Relaxed point defects in Be3TeSe2 (I-4m2)

Each is one defect in a periodic cell, named by the atoms that it adds and removes. Nearby atoms may have rearranged, and its site needn't be the most stable one. Unless it was free, the lattice is the bulk crystal's, which may come from another functional.

Li in place of one Be atom (Be74LiSe50Te25, charge -1), relaxed in r2SCAN+rVV10:
150
Lattice="-9.4112 -9.4112 -7.954 -9.4112 9.4112 -7.954 9.4112 -9.4112 -7.954" pbc="T T T"
Li -9.411 -7.529 -22.248
Se -7.532 -11.273 -21.132
Se -7.361 -7.529 -21.045
Be -7.484 -9.386 -19.865
Be -11.339 -5.672 -19.865
Be -7.483 -5.672 -19.865
Se -5.646 -13.174 -18.634
Se -9.411 -9.402 -18.64
Se -5.614 -9.429 -18.595
Se -9.411 -5.656 -18.64
Se -5.614 -5.629 -18.595
Be -1.867 -15.04 -17.397
Be -5.63 -11.304 -17.368
Be -1.877 -11.297 -17.381
Be -9.411 -7.529 -17.393
Be -5.635 -7.529 -17.374
Be -1.878 -7.529 -17.379
Be -13.192 -3.754 -17.368
Be -9.411 -3.782 -17.39
Be -5.63 -3.754 -17.368
Be -1.877 -3.761 -17.38
Te -3.754 -11.304 -15.893
Te 0 -11.288 -15.898
Te -7.529 -7.529 -15.907
Te -3.757 -7.529 -15.895
Te 0 -7.529 -15.898
Te -11.295 -3.764 -15.907
Te -7.527 -3.764 -15.907
Te -3.754 -3.754 -15.893
Te 0 -3.77 -15.898
Be 0 -13.207 -14.461
Be 0 -1.85 -14.461
Be -3.753 -13.194 -14.425
Be -7.528 -9.412 -14.429
Be -3.76 -9.416 -14.423
Be 0 -9.412 -14.425
Be -11.295 -5.646 -14.428
Be -7.528 -5.646 -14.428
Be -3.76 -5.642 -14.423
Be 0 -5.646 -14.425
Be -15.07 -1.864 -14.425
Be -11.293 -1.878 -14.432
Be -7.529 -1.878 -14.432
Be -3.753 -1.864 -14.425
Se -1.879 -13.196 -13.178
Se 1.879 -13.196 -13.178
Se -5.644 -9.416 -13.183
Se -1.881 -9.415 -13.174
Se 1.881 -9.415 -13.174
Se -13.178 -5.642 -13.183
Se -9.411 -5.645 -13.183
Se -5.644 -5.642 -13.183
Se -1.881 -5.643 -13.174
Se 1.881 -5.643 -13.174
Se -13.177 -1.871 -13.188
Se -9.411 -1.876 -13.184
Se -5.644 -1.871 -13.188
Se -1.879 -1.862 -13.178
Se -13.128 1.882 -13.174
Se -9.411 1.882 -13.178
Se -5.694 1.882 -13.173
Se -2.05 1.882 -13.092
Be -5.645 -11.307 -11.938
Be -1.882 -11.314 -11.936
Be 1.882 -11.313 -11.936
Be -9.411 -7.529 -11.925
Be -5.654 -7.529 -11.932
Be -1.885 -7.529 -11.927
Be 1.884 -7.529 -11.927
Be -13.178 -3.75 -11.938
Be -9.411 -3.759 -11.931
Be -5.645 -3.75 -11.938
Be -1.882 -3.744 -11.936
Be 1.882 -3.744 -11.936
Be -13.165 0.002 -11.921
Be -9.411 0 -11.925
Be -5.658 0.002 -11.92
Be -1.928 0.025 -11.911
Be -13.165 3.763 -11.921
Be -9.411 3.765 -11.925
Be -5.658 3.763 -11.92
Se -3.765 -11.295 -10.679
Se 0 -11.305 -10.68
Se 3.765 -11.295 -10.68
Se -7.525 -7.529 -10.689
Se -3.767 -7.529 -10.68
Se 0 -7.529 -10.676
Se 3.767 -7.529 -10.68
Se -3.765 -3.763 -10.68
Se 0 -3.753 -10.68
Se -11.305 -3.748 -10.697
Se -7.517 -3.748 -10.697
Se -11.286 -0.001 -10.669
Se -7.537 -0.001 -10.669
Se -11.286 3.765 -10.669
Se -7.537 3.765 -10.669
Se -3.797 -0.018 -10.641
Se -3.797 3.782 -10.641
Be -7.544 -9.428 -9.443
Be -3.774 -9.413 -9.429
Be 0 -9.42 -9.436
Be 3.774 -9.413 -9.429
Be 7.544 -9.428 -9.443
Be -7.544 -5.629 -9.443
Be -3.774 -5.645 -9.429
Be 0 -5.638 -9.436
Be 3.774 -5.645 -9.429
Be -7.534 -1.886 -9.427
Be -3.781 -1.893 -9.414
Be 0 -1.865 -9.436
Be -7.533 1.883 -9.425
Be -3.777 1.882 -9.42
Be -7.534 5.651 -9.426
Te -5.654 -9.403 -7.957
Te -1.882 -9.411 -7.959
Te 1.882 -9.411 -7.959
Te 5.654 -9.403 -7.957
Te -5.653 -5.655 -7.957
Te 5.654 -5.655 -7.957
Te -9.411 -5.625 -8.018
Te -1.882 -5.647 -7.959
Te 1.882 -5.647 -7.96
Te -1.884 -1.883 -7.953
Te 1.885 -1.883 -7.953
Te -1.883 1.882 -7.953
Te -5.657 -1.893 -7.939
Te -5.654 1.882 -7.941
Te -5.657 5.657 -7.939
Be -1.865 -7.529 -6.475
Be 1.866 -7.529 -6.475
Be -5.658 -3.783 -6.471
Be -1.882 -3.768 -6.478
Be 1.883 -3.768 -6.478
Be -5.651 -0.005 -6.47
Be -1.883 -0.001 -6.474
Be -5.651 3.77 -6.469
Be -5.602 -7.529 -6.446
Be 5.602 -7.529 -6.445
Se -3.766 -3.776 -5.234
Se 0 -3.771 -5.23
Se 3.767 -3.776 -5.234
Se -3.767 -0.005 -5.229
Se 0 -0.002 -5.229
Be -3.766 -1.896 -3.984
Be 0 -1.887 -3.977
Be -3.758 1.882 -3.978
Se -1.893 -1.899 -2.743
Se 1.894 -1.898 -2.743
Se -1.886 1.882 -2.735
Te 0 -0.022 -0.064
